Relaxed surfaces of Ni2Se3 (P-31c)

Miller indices refer to the conventional cell with roughly a = 6.3 Å, c = 10.3 Å. A slab's termination, or an adsorbate's site, needn't be the most stable one. Unless it was free, the lattice is the bulk crystal's, which may come from another functional.

A (0001) slab (32 Ni and 48 Se atoms, net moment 4 μB), relaxed in r2SCAN+rVV10:
80
Lattice="6.196 0 0 0 10.7318 0 0 0 34.6678" pbc="T T F"
Ni 0.026 7.154 7.276
Se 1.037 5.378 8.244
Se 4.175 7.15 8.228
Se 1.02 8.94 8.237
Se 4.12 0.056 8.351
Se 1.033 1.77 8.365
Se 4.097 3.538 8.352
Ni 6.16 3.568 9.528
Ni 3.137 5.362 9.542
Ni 3.134 8.953 9.492
Ni 6.159 0.005 9.581
Ni 3.078 1.791 9.628
Ni 0.016 7.148 9.742
Se 2.037 3.595 10.799
Se 2.131 7.149 10.814
Se 2.041 10.727 10.803
Se 5.138 1.781 10.854
Se 5.153 5.342 10.86
Se 5.189 8.968 10.863
Ni 3.107 8.964 12.147
Ni 6.191 3.554 12.168
Se 4.139 0.011 13.48
Se 1.022 1.785 13.491
Se 4.137 3.585 13.51
Se 1.043 5.344 13.495
Se 4.12 7.151 13.495
Se 1.033 8.958 13.473
Ni 6.195 -0.001 14.736
Ni 3.098 1.791 14.683
Ni 3.099 5.367 14.749
Ni 0.002 7.152 14.673
Ni 0.002 3.574 14.826
Ni 3.098 8.947 14.805
Se 2.056 0.009 15.999
Se 5.16 1.77 16.007
Se 2.078 3.583 16.009
Se 5.153 5.375 16.007
Se 2.062 7.146 16
Se 5.178 8.947 15.997
Ni 3.098 1.788 17.338
Ni 0 7.154 17.33
Se 4.141 0.01 18.66
Se 1.036 1.78 18.668
Se 4.116 3.581 18.671
Se 1.042 5.375 18.668
Se 4.134 7.136 18.661
Se 1.02 8.949 18.659
Ni 3.096 8.94 19.842
Ni 6.195 0.001 19.919
Ni 0 3.581 19.862
Ni 3.099 5.365 19.932
Ni 3.096 1.786 19.995
Ni 0 7.157 19.985
Se 5.174 1.785 21.172
Se 2.065 3.592 21.195
Se 5.155 5.377 21.188
Se 2.076 7.151 21.177
Se 5.157 8.95 21.158
Se 2.055 10.71 21.173
Ni 6.187 3.598 22.521
Ni 3.103 8.92 22.499
Se 4.105 3.602 23.805
Se 4.156 7.147 23.814
Se 4.141 10.708 23.808
Se 0.967 1.784 23.854
Se 1.057 5.361 23.865
Se 1.061 8.961 23.868
Ni 3.082 1.782 24.925
Ni 0.02 7.157 25.04
Ni 3.135 5.371 25.086
Ni 3.134 8.934 25.14
Ni 6.157 10.728 25.126
Ni 6.16 3.587 25.176
Se 5.174 5.422 26.317
Se 2.065 7.136 26.302
Se 5.197 8.904 26.316
Se 2.061 0.012 26.423
Se 5.119 1.784 26.44
Se 2.078 3.574 26.431
Ni 3.072 1.788 27.392

A (0001) slab (16 Ni and 24 Se atoms, net moment 2.1 μB), relaxed in r2SCAN+rVV10 with the first 20 atoms held:
40
Lattice="6.196 0 0 -3.098 5.3659 0 0 0 33.338" pbc="T T F"
Se 4.141 0.009 12.162
Se 1.035 1.775 12.162
Se 4.117 3.582 12.162
Ni 0 3.577 13.347
Ni 0 0 13.418
Ni 3.098 1.789 13.489
Se -1.019 1.784 14.674
Se 2.063 3.591 14.674
Se -1.043 5.357 14.674
Ni 0 3.577 16.004
Se 1.019 1.784 17.334
Se -2.063 3.591 17.334
Se 1.043 5.357 17.334
Ni 3.098 1.789 18.519
Ni 0 0 18.59
Ni 0 3.577 18.661
Se 2.055 0.009 19.846
Se 5.161 1.775 19.846
Se 2.079 3.582 19.846
Ni 3.098 1.789 21.176
Se 1.008 1.79 7.047
Se -2.052 3.598 7.047
Se 1.043 5.344 7.047
Ni 3.098 1.789 8.229
Ni 0 0 8.28
Ni 0 3.577 8.289
Se -1.027 1.785 9.504
Se 2.066 3.584 9.504
Se -1.039 5.363 9.504
Ni 3.098 1.789 10.84
Se 4.153 0.026 22.496
Se 1.044 1.756 22.496
Se 4.097 3.583 22.496
Ni 0 3.577 23.594
Ni 0 0 23.807
Ni 3.098 1.789 23.862
Se -1.015 1.807 25.109
Se 2.04 3.583 25.109
Se -1.025 5.341 25.109
Ni 0 3.577 26.067

A (10-13) slab (32 Ni and 48 Se atoms, net moment 2.5 μB), relaxed in r2SCAN+rVV10 with the first 32 atoms held:
80
Lattice="6.196 0 0 3.098 19.1346 0 0 0 25.2917" pbc="T T F"
Ni 3.098 7.135 10.531
Se 2.063 9.292 10.554
Se 4.117 13.724 10.868
Ni 3.098 15.95 11.015
Se 8.251 18.103 11.04
Ni 6.196 1.184 11.197
Se 1.019 3.412 11.346
Ni 6.196 5.592 11.438
Se 5.177 7.772 11.531
Ni 6.196 9.999 11.68
Se 7.239 12.215 11.837
Ni 6.196 14.368 11.862
Se 5.177 16.594 12.009
Se 4.133 1.892 12.323
Ni 3.098 4.048 12.345
Se 2.055 6.263 12.5
Se 4.133 10.73 12.791
Ni 3.098 12.902 12.889
Se 8.259 15.074 12.986
Se 1.043 0.406 13.277
Ni 6.196 2.621 13.432
Se 5.161 4.778 13.455
Se 7.215 9.21 13.768
Ni 6.196 11.436 13.916
Se 5.153 13.589 13.941
Ni 6.196 15.805 14.097
Se 7.215 18.032 14.247
Ni 3.098 1.077 14.339
Se 2.079 3.257 14.432
Ni 3.098 5.485 14.581
Se 4.141 7.701 14.738
Ni 3.098 9.854 14.763
Se 0.956 0.969 7.144
Se 2.463 3.653 7.409
Se 5.47 5.126 7.54
Se 7.174 9.774 7.591
Ni 6.448 3.083 7.742
Se 2.492 12.432 7.84
Se 7.121 18.471 7.942
Se 5.5 13.935 7.982
Ni 3 1.476 8.189
Ni 6.475 11.883 8.188
Ni 3.266 5.613 8.419
Se 4.033 7.977 8.438
Ni 3.017 10.238 8.63
Ni 3.282 14.406 8.844
Se 4.046 16.715 8.922
Ni 9.188 18.959 8.997
Se 5.017 2.069 9.153
Se 1.029 6.354 9.227
Ni 6.174 8.599 9.438
Se 5.055 10.823 9.587
Se 7.221 15.154 9.687
Ni 6.185 17.417 9.925
Se 1.977 0.444 10.08
Se 4.139 4.922 10.442
Se 2.089 12.071 14.836
Se 4.214 16.5 15.212
Ni 3.125 18.636 15.229
Se 5.134 1.743 15.376
Se 1.117 6.302 15.815
Ni 6.164 8.435 15.848
Se 5.155 10.694 16.09
Se 7.379 15.021 16.199
Ni 6.256 17.213 16.326
Se 2.084 0.24 16.379
Se 3.779 4.79 16.844
Ni 3.154 7.023 16.775
Se 2.11 9.159 16.877
Ni 2.919 11.468 16.904
Ni 6.298 1.069 17.204
Ni 3.201 15.658 17.178
Ni 5.964 5.191 17.339
Se 8.386 17.927 17.383
Ni 5.935 13.984 17.588
Se 5.212 7.363 17.806
Se 6.913 11.945 17.778
Se 6.684 3.157 17.93
Se 3.722 13.435 17.916
Se 5.258 16.099 18.209

A (2-1-12) slab (32 Ni and 48 Se atoms, net moment 0.1 μB), relaxed in r2SCAN+rVV10 with the first 40 atoms held:
80
Lattice="10.7318 0 0 0 12.0577 0 0 0 23.5314" pbc="T T F"
Se 5.375 2.867 9.648
Se 10.723 8.895 9.648
Se 1.775 2.863 9.654
Se 8.948 2.854 9.668
Se 3.591 8.891 9.654
Se 7.15 8.883 9.668
Ni 7.155 1.192 9.861
Ni 0 1.253 9.897
Ni 3.577 1.314 9.934
Ni 8.943 7.221 9.861
Ni 1.789 7.343 9.934
Ni 5.366 7.282 9.897
Se 0.009 5.668 10.147
Se 3.582 5.68 10.126
Se 7.141 5.672 10.14
Se 1.784 11.709 10.126
Se 5.357 11.697 10.147
Se 8.957 11.701 10.14
Ni 7.155 3.471 11.226
Ni 8.943 9.5 11.226
Se 0.009 1.275 12.305
Se 3.582 1.262 12.326
Se 7.141 1.271 12.312
Se 1.784 7.291 12.326
Se 5.357 7.304 12.305
Se 8.957 7.299 12.312
Ni 3.577 5.629 12.518
Ni 1.789 11.658 12.518
Ni 0 5.69 12.555
Ni 7.155 5.751 12.591
Ni 5.366 11.719 12.555
Ni 8.943 11.78 12.591
Se 1.775 4.08 12.798
Se 5.375 4.076 12.804
Se 8.948 4.088 12.784
Se 3.591 10.109 12.798
Se 7.15 10.117 12.784
Se 10.723 10.105 12.804
Ni 1.789 1.879 13.884
Ni 3.577 7.908 13.884
Se 0.086 4.149 6.869
Se 3.5 4.15 6.889
Se 7.149 4.137 6.895
Se 1.865 10.178 6.889
Se 5.28 10.178 6.869
Se 8.949 10.166 6.895
Ni 1.775 2.611 7.318
Ni 3.591 8.64 7.318
Se 3.608 1.145 7.4
Se 7.177 1.243 7.422
Ni 5.378 2.745 7.369
Ni 8.951 2.783 7.37
Se 1.758 7.174 7.4
Se 8.921 7.272 7.422
Ni 7.146 8.812 7.37
Ni 10.72 8.774 7.369
Se 10.683 1.178 7.473
Se 5.415 7.207 7.473
Ni 1.793 4.981 8.563
Ni 3.573 11.01 8.563
Se 0.044 5.804 14.979
Se 7.076 5.809 14.983
Se 5.322 11.833 14.979
Se 9.022 11.838 14.983
Ni 5.343 4.152 15.139
Ni 8.941 4.243 15.137
Se 3.597 5.747 15.095
Ni 0.023 10.181 15.139
Ni 7.156 10.272 15.137
Se 1.769 11.776 15.095
Ni 1.804 4.254 15.167
Ni 3.562 10.283 15.167
Ni 7.173 0.776 15.646
Se 3.507 2.695 15.564
Se 0.049 2.769 15.563
Ni 8.925 6.805 15.646
Se 1.859 8.724 15.564
Se 5.317 8.798 15.563
Se 7.155 2.957 16.009
Se 8.942 8.986 16.009

A (11-22) slab (32 Ni and 48 Se atoms, net moment 3.3 μB), relaxed in r2SCAN+rVV10 with the first 34 atoms held:
80
Lattice="10.7318 0 0 0 12.0577 0 0 0 24.6108" pbc="T T F"
Se 1.784 3.738 10.785
Se 5.357 3.725 10.765
Se 8.957 3.73 10.772
Se 0.009 9.754 10.765
Se 3.582 9.767 10.785
Se 7.141 9.758 10.772
Ni 3.577 5.402 10.977
Ni 1.789 11.431 10.977
Se 3.582 1.038 11.168
Se 7.141 1.046 11.181
Se 0.009 1.05 11.188
Se 1.784 7.067 11.168
Se 5.357 7.079 11.188
Se 8.957 7.075 11.181
Ni 3.577 3.123 12.342
Ni 0 3.184 12.305
Ni 7.155 3.245 12.269
Ni 1.789 9.152 12.342
Ni 5.366 9.213 12.305
Ni 8.943 9.274 12.269
Se 3.591 5.321 13.429
Se 7.15 5.33 13.443
Se 10.723 5.317 13.423
Se 5.375 11.346 13.423
Se 1.775 11.35 13.429
Se 8.948 11.359 13.443
Ni 7.155 0.965 13.634
Ni 8.943 6.994 13.634
Se 1.775 2.638 13.839
Se 5.375 2.642 13.846
Se 8.948 2.63 13.825
Se 3.591 8.667 13.839
Se 7.15 8.659 13.825
Se 10.723 8.671 13.846
Se 1.73 10.772 7.823
Se 7.169 2.427 8.015
Se 10.577 5.587 8.028
Se 1.814 8.405 8.003
Se 3.487 1.829 8.122
Se 0.054 1.996 8.12
Se 7.203 4.823 8.142
Se 8.703 8.144 8.136
Se 5.56 11.602 8.142
Se 5.57 8.17 8.156
Se 8.737 11.587 8.151
Ni 9.248 3.784 8.48
Ni 7.149 9.938 8.539
Se 3.69 5.595 8.566
Ni 3.464 11.683 9.104
Ni 0.068 11.683 9.18
Ni 1.594 5.566 9.378
Ni 10.689 7.689 9.51
Ni 8.888 1.512 9.623
Ni 5.4 1.572 9.576
Ni 3.62 7.78 9.572
Ni 1.788 1.671 9.714
Ni 7.139 7.551 9.762
Ni 1.773 4.846 14.849
Ni 7.154 10.726 14.897
Ni 8.986 4.616 15.039
Ni 0.034 10.824 15.035
Ni 3.522 10.884 14.987
Ni 5.323 4.708 15.101
Ni 6.96 6.831 15.233
Ni 5.434 0.713 15.431
Ni 8.83 0.714 15.506
Se 9.056 6.801 16.045
Ni 1.783 2.459 16.072
Ni 3.882 8.612 16.131
Se 0.194 0.795 16.469
Se 3.371 0.809 16.46
Se 0.204 4.227 16.454
Se 3.337 4.253 16.475
Se 1.837 7.574 16.469
Se 5.42 10.4 16.491
Se 8.853 10.567 16.488
Se 7.179 3.992 16.607
Se 5.211 6.809 16.583
Se 1.803 9.969 16.595
Se 7.096 1.624 16.788
